Relaxed structures from a DFT study of the reaction H* + H* → H2(g) (recombinative desorption) at the two atoms of one dimer (Si-H and Si-H) on otherwise clean Si0.75Ge0.25(001)-2×1

They can include metastable forms and reference structures, such as a clean host or a free molecule. Learned potentials proposed many of the starting structures, and made any amorphous part.

A slab (Ge27H34Si85), relaxed in r2SCAN+rVV10 with the first 64 atoms held:
146
Lattice="15.5313 0 0 0 15.5313 0 0 0 22.5" pbc="T T F"
H 1.941 0.808 6.033
H 5.824 0.808 6.033
H 9.707 0.808 6.033
H 13.59 0.77 6
H 1.941 3.074 6.033
H 5.824 3.074 6.033
H 9.707 3.074 6.033
H 13.59 3.112 6
H 1.941 4.691 6.033
H 5.824 4.691 6.033
H 9.707 4.653 6
H 13.59 4.653 6
H 1.941 6.957 6.033
H 5.824 6.957 6.033
H 9.707 6.995 6
H 13.59 6.995 6
H 1.941 8.536 6
H 5.824 8.574 6.033
H 9.707 8.574 6.033
H 13.59 8.574 6.033
H 5.824 10.84 6.033
H 9.707 10.84 6.033
H 13.59 10.84 6.033
H 1.941 10.878 6
H 1.941 12.457 6.033
H 5.824 12.457 6.033
H 9.707 12.457 6.033
H 13.59 12.457 6.033
H 1.941 14.723 6.033
H 5.824 14.723 6.033
H 9.707 14.723 6.033
H 13.59 14.723 6.033
Si 1.941 1.941 7
Si 5.824 1.941 7
Si 9.707 1.941 7
Ge 13.59 1.941 7
Si 1.941 5.824 7
Si 5.824 5.824 7
Ge 9.707 5.824 7
Ge 13.59 5.824 7
Ge 1.941 9.707 7
Si 5.824 9.707 7
Si 9.707 9.707 7
Si 13.59 9.707 7
Si 1.941 13.59 7
Si 5.824 13.59 7
Si 9.707 13.59 7
Si 13.59 13.59 7
Si 0 1.941 8.373
Ge 3.883 1.941 8.373
Si 7.766 1.941 8.373
Si 11.649 1.941 8.373
Ge 0 5.824 8.373
Si 3.883 5.824 8.373
Si 7.766 5.824 8.373
Si 11.649 5.824 8.373
Si 0 9.707 8.373
Si 3.883 9.707 8.373
Si 7.766 9.707 8.373
Si 11.649 9.707 8.373
Ge 0 13.59 8.373
Ge 3.883 13.59 8.373
Si 7.766 13.59 8.373
Si 11.649 13.59 8.373
Si 7.709 0.002 9.731
Si 3.923 3.905 9.738
Si 7.729 3.885 9.713
Si 11.718 3.883 9.714
Si 15.514 3.856 9.748
Si 3.887 7.769 9.723
Ge 11.657 7.767 9.746
Si 15.51 7.794 9.736
Si 0.008 11.623 9.735
Si 3.923 11.627 9.729
Si 7.779 11.647 9.713
Si 11.685 11.647 9.716
Ge 11.663 -0.001 9.768
Si 15.478 0.025 9.751
Ge 7.702 7.763 9.76
Ge 3.895 15.526 9.822
Si 1.961 3.878 11.002
Ge 9.726 3.886 11.017
Si 1.926 7.775 11.009
Si 1.974 11.637 11
Si 9.734 11.638 11.005
Si 9.644 15.525 11.033
Si 9.683 7.767 11.053
Si 1.871 15.526 11.063
Si 13.597 0.012 11.219
Si 5.838 3.884 11.152
Si 13.609 3.855 11.178
Si 5.758 7.766 11.183
Ge 13.61 7.793 11.228
Ge 13.618 11.649 11.197
Ge 5.862 11.675 11.183
Si 5.844 15.509 11.229
Si 1.928 1.954 12.344
Si 1.926 5.822 12.317
Si 1.947 9.714 12.341
Si 9.755 9.708 12.337
Si 1.953 13.561 12.347
Si 9.696 13.577 12.325
Si 9.707 1.918 12.368
Si 9.757 5.845 12.364
Si 13.551 1.945 12.603
Ge 5.79 1.957 12.62
Ge 5.771 5.816 12.604
Ge 5.809 9.687 12.641
Si 13.643 13.617 12.604
Ge 13.59 5.784 12.654
Si 13.585 9.731 12.671
Si 5.853 13.607 12.65
Ge 0.062 1.849 13.917
Si 3.725 2.094 13.884
Si 11.541 2.065 13.885
Si 3.711 5.715 13.88
Si 11.517 5.77 13.907
Si 0.14 5.929 13.881
Ge 7.88 5.9 13.894
Si 0.111 9.625 13.869
Si 7.915 9.674 13.85
Si 3.742 9.811 13.907
Si 11.53 9.762 13.88
Si 3.795 13.464 13.858
Ge 11.582 13.51 13.873
Si 0.12 13.677 13.883
Si 7.904 13.683 13.891
Ge 7.868 1.798 13.951
Si 10.657 0.032 14.627
Si 2.861 7.772 14.606
Si 0.992 11.651 14.632
Si 8.828 11.671 14.607
Si 1.017 3.904 14.655
Ge 2.9 15.525 14.665
Ge 8.854 3.854 14.78
Si 8.61 7.824 15.124
Si 11.009 7.777 15.063
Si 0.643 7.781 15.295
Si 11.036 11.617 15.313
Si 3.243 3.902 15.352
Si 11.163 3.904 15.359
Si 0.606 15.486 15.372
Si 8.445 15.461 15.383
Ge 3.289 11.659 15.469
H 8.049 7.841 16.505
H 11.524 7.794 16.464

A slab (Ge27H34Si85), relaxed in r2SCAN+rVV10 with the first 64 atoms held:
146
Lattice="15.5313 0 0 0 15.5313 0 0 0 22.5" pbc="T T F"
H 1.941 0.808 6.033
H 5.824 0.808 6.033
H 9.707 0.808 6.033
H 13.59 0.77 6
H 1.941 3.074 6.033
H 5.824 3.074 6.033
H 9.707 3.074 6.033
H 13.59 3.112 6
H 1.941 4.691 6.033
H 5.824 4.691 6.033
H 9.707 4.653 6
H 13.59 4.653 6
H 1.941 6.957 6.033
H 5.824 6.957 6.033
H 9.707 6.995 6
H 13.59 6.995 6
H 1.941 8.536 6
H 5.824 8.574 6.033
H 9.707 8.574 6.033
H 13.59 8.574 6.033
H 5.824 10.84 6.033
H 9.707 10.84 6.033
H 13.59 10.84 6.033
H 1.941 10.878 6
H 1.941 12.457 6.033
H 5.824 12.457 6.033
H 9.707 12.457 6.033
H 13.59 12.457 6.033
H 1.941 14.723 6.033
H 5.824 14.723 6.033
H 9.707 14.723 6.033
H 13.59 14.723 6.033
Si 1.941 1.941 7
Si 5.824 1.941 7
Si 9.707 1.941 7
Ge 13.59 1.941 7
Si 1.941 5.824 7
Si 5.824 5.824 7
Ge 9.707 5.824 7
Ge 13.59 5.824 7
Ge 1.941 9.707 7
Si 5.824 9.707 7
Si 9.707 9.707 7
Si 13.59 9.707 7
Si 1.941 13.59 7
Si 5.824 13.59 7
Si 9.707 13.59 7
Si 13.59 13.59 7
Si 0 1.941 8.373
Ge 3.883 1.941 8.373
Si 7.766 1.941 8.373
Si 11.649 1.941 8.373
Ge 0 5.824 8.373
Si 3.883 5.824 8.373
Si 7.766 5.824 8.373
Si 11.649 5.824 8.373
Si 0 9.707 8.373
Si 3.883 9.707 8.373
Si 7.766 9.707 8.373
Si 11.649 9.707 8.373
Ge 0 13.59 8.373
Ge 3.883 13.59 8.373
Si 7.766 13.59 8.373
Si 11.649 13.59 8.373
Si 7.754 0.002 9.735
Si 3.883 3.906 9.743
Si 7.684 3.887 9.712
Si 11.677 3.881 9.711
Si 15.48 3.854 9.744
Si 0.025 7.793 9.736
Si 3.934 7.769 9.721
Ge 11.693 7.765 9.749
Si 3.882 11.627 9.737
Si 7.736 11.645 9.716
Si 11.647 11.647 9.713
Si 15.505 11.625 9.734
Ge 11.705 0 9.766
Si 15.515 0.026 9.75
Ge 7.738 7.762 9.762
Ge 3.948 15.528 9.811
Si 1.932 0.01 11.039
Si 1.907 3.878 11.011
Ge 9.675 3.876 11.012
Si 1.986 7.775 11.006
Si 9.69 11.632 10.999
Si 1.92 11.651 11.013
Si 9.703 15.528 11.041
Si 9.729 7.757 11.059
Si 13.643 0.009 11.221
Si 13.562 3.842 11.164
Si 5.787 3.895 11.161
Si 5.805 7.767 11.193
Ge 13.662 7.792 11.223
Ge 5.808 11.667 11.197
Ge 13.57 11.656 11.189
Si 5.897 15.513 11.226
Si 1.929 1.945 12.344
Si 1.929 5.825 12.322
Si 1.942 9.713 12.34
Si 9.692 9.706 12.338
Si 1.941 13.597 12.339
Si 9.686 13.57 12.319
Si 9.689 1.921 12.383
Si 9.689 5.829 12.367
Si 13.544 1.942 12.599
Ge 5.786 1.957 12.611
Ge 5.802 5.823 12.626
Ge 13.618 5.772 12.632
Si 5.841 13.611 12.646
Si 13.634 13.613 12.611
Ge 5.841 9.683 12.666
Si 13.611 9.733 12.657
Si 11.547 9.666 13.841
Si 3.726 1.851 13.887
Si 11.53 1.85 13.879
Ge 0.056 2.039 13.905
Si 0.151 5.708 13.898
Ge 7.899 5.793 13.948
Si 11.536 5.845 13.862
Si 3.727 5.926 13.875
Si 3.747 9.566 13.889
Si 0.123 9.829 13.886
Si 7.939 9.774 13.9
Si 0.116 13.473 13.874
Si 7.893 13.485 13.871
Si 3.778 13.73 13.854
Ge 11.565 13.705 13.882
Ge 7.841 2.061 13.98
Si 2.859 3.89 14.612
Si 0.989 7.774 14.609
Si 10.608 11.66 14.628
Si 0.984 15.503 14.637
Si 8.77 15.521 14.624
Si 10.625 3.855 14.667
Ge 2.905 11.657 14.672
Si 8.486 7.819 15.097
Si 10.885 7.766 15.084
Si 10.995 0.034 15.341
Si 3.203 7.749 15.314
Si 8.394 11.648 15.303
Si 0.654 3.905 15.376
Si 0.6 11.656 15.354
Ge 3.278 0.004 15.458
Ge 8.374 3.921 15.583
H 8.008 7.835 16.511
H 11.479 7.778 16.452

A slab (Ge27H32Si85), relaxed in r2SCAN+rVV10 with the first 64 atoms held:
144
Lattice="15.5313 0 0 0 15.5313 0 0 0 22.5" pbc="T T F"
H 1.941 0.808 6.033
H 5.824 0.808 6.033
H 9.707 0.808 6.033
H 13.59 0.77 6
H 1.941 3.074 6.033
H 5.824 3.074 6.033
H 9.707 3.074 6.033
H 13.59 3.112 6
H 1.941 4.691 6.033
H 5.824 4.691 6.033
H 9.707 4.653 6
H 13.59 4.653 6
H 1.941 6.957 6.033
H 5.824 6.957 6.033
H 9.707 6.995 6
H 13.59 6.995 6
H 1.941 8.536 6
H 5.824 8.574 6.033
H 9.707 8.574 6.033
H 13.59 8.574 6.033
H 5.824 10.84 6.033
H 9.707 10.84 6.033
H 13.59 10.84 6.033
H 1.941 10.878 6
H 1.941 12.457 6.033
H 5.824 12.457 6.033
H 9.707 12.457 6.033
H 13.59 12.457 6.033
H 1.941 14.723 6.033
H 5.824 14.723 6.033
H 9.707 14.723 6.033
H 13.59 14.723 6.033
Si 1.941 1.941 7
Si 5.824 1.941 7
Si 9.707 1.941 7
Ge 13.59 1.941 7
Si 1.941 5.824 7
Si 5.824 5.824 7
Ge 9.707 5.824 7
Ge 13.59 5.824 7
Ge 1.941 9.707 7
Si 5.824 9.707 7
Si 9.707 9.707 7
Si 13.59 9.707 7
Si 1.941 13.59 7
Si 5.824 13.59 7
Si 9.707 13.59 7
Si 13.59 13.59 7
Si 0 1.941 8.373
Ge 3.883 1.941 8.373
Si 7.766 1.941 8.373
Si 11.649 1.941 8.373
Ge 0 5.824 8.373
Si 3.883 5.824 8.373
Si 7.766 5.824 8.373
Si 11.649 5.824 8.373
Si 0 9.707 8.373
Si 3.883 9.707 8.373
Si 7.766 9.707 8.373
Si 11.649 9.707 8.373
Ge 0 13.59 8.373
Ge 3.883 13.59 8.373
Si 7.766 13.59 8.373
Si 11.649 13.59 8.373
Si 7.754 0.002 9.733
Si 15.515 0.025 9.749
Si 3.878 3.906 9.743
Si 7.679 3.886 9.706
Si 11.678 3.882 9.712
Si 15.476 3.855 9.747
Si 0.024 7.793 9.737
Si 3.935 7.77 9.72
Si 3.877 11.626 9.736
Si 7.73 11.647 9.709
Si 11.651 11.647 9.711
Si 15.5 11.623 9.737
Ge 11.707 0 9.766
Ge 7.753 7.761 9.77
Ge 11.701 7.765 9.755
Ge 3.946 15.528 9.811
Si 1.932 0.009 11.039
Si 9.703 0 11.037
Si 1.904 3.877 11.013
Ge 9.667 3.881 11
Si 1.986 7.775 11.004
Si 1.917 11.649 11.015
Si 9.684 11.641 10.979
Si 9.744 7.758 11.08
Si 13.646 0.007 11.219
Si 13.56 3.849 11.173
Si 5.784 3.889 11.156
Si 5.813 7.769 11.187
Ge 13.668 7.792 11.235
Ge 13.567 11.647 11.199
Ge 5.804 11.671 11.191
Si 5.898 15.512 11.224
Si 1.93 1.944 12.346
Si 1.931 5.826 12.32
Si 1.943 9.711 12.341
Si 9.724 9.727 12.342
Si 1.944 13.597 12.34
Si 9.686 13.57 12.307
Si 9.689 1.929 12.368
Si 9.72 5.818 12.39
Si 13.55 1.94 12.596
Ge 5.788 1.955 12.609
Ge 5.791 5.824 12.613
Si 5.844 13.61 12.644
Si 13.637 13.611 12.609
Ge 13.612 5.776 12.653
Ge 5.835 9.684 12.658
Si 13.602 9.727 12.68
Si 3.729 1.846 13.886
Si 11.53 1.858 13.86
Ge 0.057 2.04 13.909
Si 0.157 5.712 13.899
Si 3.726 5.927 13.877
Si 11.547 5.91 13.913
Si 3.747 9.562 13.893
Si 11.547 9.602 13.889
Si 0.125 9.825 13.891
Si 7.927 9.834 13.899
Si 0.119 13.474 13.875
Si 7.897 13.473 13.865
Si 3.782 13.73 13.853
Ge 11.563 13.689 13.868
Ge 7.848 2.063 13.971
Ge 7.867 5.736 13.971
Si 2.867 3.887 14.61
Si 1.003 7.774 14.613
Si 8.803 7.804 14.641
Si 10.638 11.627 14.63
Si 0.986 15.504 14.638
Si 8.774 15.516 14.606
Si 10.683 3.885 14.667
Ge 2.911 11.656 14.672
Si 10.994 0.032 15.32
Si 3.217 7.747 15.327
Si 11.029 7.769 15.322
Si 8.413 11.665 15.343
Si 0.665 3.908 15.374
Si 0.61 11.656 15.351
Ge 3.282 0.003 15.46
Ge 8.414 3.891 15.612

A slab (Ge27H32Si85), relaxed in r2SCAN+rVV10 with the first 64 atoms held:
144
Lattice="15.5313 0 0 0 15.5313 0 0 0 22.5" pbc="T T F"
H 1.941 0.808 6.033
H 5.824 0.808 6.033
H 9.707 0.808 6.033
H 13.59 0.77 6
H 1.941 3.074 6.033
H 5.824 3.074 6.033
H 9.707 3.074 6.033
H 13.59 3.112 6
H 1.941 4.691 6.033
H 5.824 4.691 6.033
H 9.707 4.653 6
H 13.59 4.653 6
H 1.941 6.957 6.033
H 5.824 6.957 6.033
H 9.707 6.995 6
H 13.59 6.995 6
H 1.941 8.536 6
H 5.824 8.574 6.033
H 9.707 8.574 6.033
H 13.59 8.574 6.033
H 5.824 10.84 6.033
H 9.707 10.84 6.033
H 13.59 10.84 6.033
H 1.941 10.878 6
H 1.941 12.457 6.033
H 5.824 12.457 6.033
H 9.707 12.457 6.033
H 13.59 12.457 6.033
H 1.941 14.723 6.033
H 5.824 14.723 6.033
H 9.707 14.723 6.033
H 13.59 14.723 6.033
Si 1.941 1.941 7
Si 5.824 1.941 7
Si 9.707 1.941 7
Ge 13.59 1.941 7
Si 1.941 5.824 7
Si 5.824 5.824 7
Ge 9.707 5.824 7
Ge 13.59 5.824 7
Ge 1.941 9.707 7
Si 5.824 9.707 7
Si 9.707 9.707 7
Si 13.59 9.707 7
Si 1.941 13.59 7
Si 5.824 13.59 7
Si 9.707 13.59 7
Si 13.59 13.59 7
Si 0 1.941 8.373
Ge 3.883 1.941 8.373
Si 7.766 1.941 8.373
Si 11.649 1.941 8.373
Ge 0 5.824 8.373
Si 3.883 5.824 8.373
Si 7.766 5.824 8.373
Si 11.649 5.824 8.373
Si 0 9.707 8.373
Si 3.883 9.707 8.373
Si 7.766 9.707 8.373
Si 11.649 9.707 8.373
Ge 0 13.59 8.373
Ge 3.883 13.59 8.373
Si 7.766 13.59 8.373
Si 11.649 13.59 8.373
Si 7.71 0.002 9.731
Si 3.924 3.907 9.74
Si 7.729 3.886 9.712
Si 11.726 3.883 9.708
Si 15.515 3.856 9.748
Si 3.885 7.77 9.723
Si 15.506 7.794 9.737
Si 0.012 11.623 9.735
Si 3.927 11.625 9.732
Si 7.778 11.647 9.709
Si 11.694 11.649 9.709
Ge 11.666 -0.001 9.768
Si 15.476 0.025 9.751
Ge 7.696 7.763 9.764
Ge 11.645 7.767 9.754
Ge 3.892 15.526 9.82
Si 9.648 -0.001 11.032
Si 1.962 3.878 11.004
Ge 9.736 3.888 11.003
Si 1.923 7.775 11.007
Si 1.977 11.636 11.002
Si 9.741 11.649 10.984
Si 9.67 7.774 11.072
Si 1.869 15.525 11.063
Si 13.596 0.011 11.222
Si 5.84 3.888 11.157
Si 13.611 3.851 11.178
Si 5.751 7.766 11.19
Ge 13.602 7.793 11.229
Ge 5.866 11.665 11.19
Ge 13.622 11.652 11.195
Si 5.841 15.508 11.224
Si 1.926 1.952 12.345
Si 1.922 5.823 12.318
Si 1.948 9.711 12.34
Si 9.725 9.734 12.342
Si 1.954 13.561 12.348
Si 9.699 13.577 12.313
Si 9.707 1.927 12.359
Si 9.726 5.839 12.378
Si 13.548 1.944 12.607
Ge 5.787 1.954 12.614
Ge 5.774 5.819 12.617
Si 5.851 13.604 12.642
Si 13.64 13.615 12.607
Ge 13.595 5.783 12.654
Ge 5.824 9.68 12.659
Si 13.592 9.731 12.67
Ge 0.06 1.848 13.917
Ge 7.868 1.804 13.937
Si 3.724 2.092 13.881
Si 11.533 2.067 13.88
Si 3.707 5.716 13.881
Si 11.53 5.704 13.923
Si 0.141 5.931 13.888
Ge 7.87 5.964 13.935
Si 0.114 9.624 13.872
Si 7.919 9.606 13.901
Si 3.743 9.804 13.907
Si 11.54 9.819 13.883
Si 3.797 13.463 13.859
Ge 11.577 13.493 13.872
Si 0.12 13.678 13.883
Si 7.905 13.666 13.873
Si 10.652 0.024 14.608
Si 2.857 7.769 14.612
Si 10.674 7.77 14.616
Si 8.789 11.638 14.611
Si 0.998 11.653 14.627
Si 1.018 3.902 14.652
Ge 2.902 15.522 14.667
Ge 8.798 3.88 14.79
Si 3.241 3.899 15.348
Si 0.637 7.783 15.306
Si 11.125 3.873 15.398
Si 8.47 7.827 15.373
Si 11.009 11.629 15.358
Si 0.606 15.486 15.373
Si 8.445 15.455 15.358
Ge 3.292 11.655 15.467
